Relaxed structures: BaAs2P

In BaAs2P, every P atom was replaced by Sb or Bi. Each began in the structure of BaAs2P, and the atoms and the lattice relaxed within its symmetry.

BaAs2P (C2/m), relaxed in LDA (GPAW):
{"group": "C2/m", "cell": {"a": 11.517, "b": 7.864, "c": 4.89, "beta": 113.76}, "sites": [["As", "8j", 0.0954, 0.2606, 0.7336], ["Ba", "4i", 0.171, 0, 0.3257], ["P", "4i", 0.0969, 0.5, 0.0083]]}

BaAs2Sb (C2/m), relaxed in PBEsol (VASP):
{"group": "C2/m", "cell": {"a": 12.195, "b": 8.093, "c": 5.158, "beta": 112.94}, "sites": [["As", "8j", 0.0962, 0.2404, 0.7033], ["Ba", "4i", 0.1648, 0, 0.2878], ["Sb", "4i", 0.1192, 0.5, 0.0284]]}

BaAs2Sb (C2/m), relaxed in LDA (GPAW):
{"group": "C2/m", "cell": {"a": 12.083, "b": 8.039, "c": 5.106, "beta": 112.92}, "sites": [["As", "8j", 0.0964, 0.2411, 0.7039], ["Ba", "4i", 0.1648, 0, 0.2881], ["Sb", "4i", 0.1189, 0.5, 0.0285]]}

BaAs2Bi (C2/m), relaxed in PBEsol (VASP):
{"group": "C2/m", "cell": {"a": 12.162, "b": 8.112, "c": 5.265, "beta": 112.53}, "sites": [["As", "8j", 0.0967, 0.2358, 0.6972], ["Ba", "4i", 0.1597, 0, 0.2759], ["Bi", "4i", 0.127, 0.5, 0.0416]]}

BaAs2Bi (C2/m), relaxed in LDA (GPAW):
{"group": "C2/m", "cell": {"a": 12.079, "b": 8.053, "c": 5.217, "beta": 112.6}, "sites": [["As", "8j", 0.0968, 0.2362, 0.6974], ["Ba", "4i", 0.1603, 0, 0.2762], ["Bi", "4i", 0.1269, 0.5, 0.0421]]}
